Relaxed structures from a DFT study of a free-standing 0.17 nm thick (010) film of NiSi (Pnma); 1 atomic layer

They can include metastable forms, forms that only their symmetry keeps from distorting, and reference structures, such as a clean host or a free molecule. Many lattices were held, and may come from another functional.

A film (2 Ni and 2 Si atoms), relaxed in PBEsol:
4
Lattice="5.1166 0 0 0 5.5713 0 0 0 15" pbc="T T F"
Si 0.655 0.082 7.32
Ni 2.906 0.598 7.405
Ni 0.352 2.212 7.478
Si 3.218 2.727 7.569

A film (2 Ni and 2 Si atoms), relaxed in r2SCAN:
4
Lattice="5.1166 0 0 0 5.5713 0 0 0 15" pbc="T T F"
Si 0.657 0.115 7.221
Ni 2.896 0.592 7.377
Ni 0.35 2.219 7.506
Si 3.229 2.694 7.668
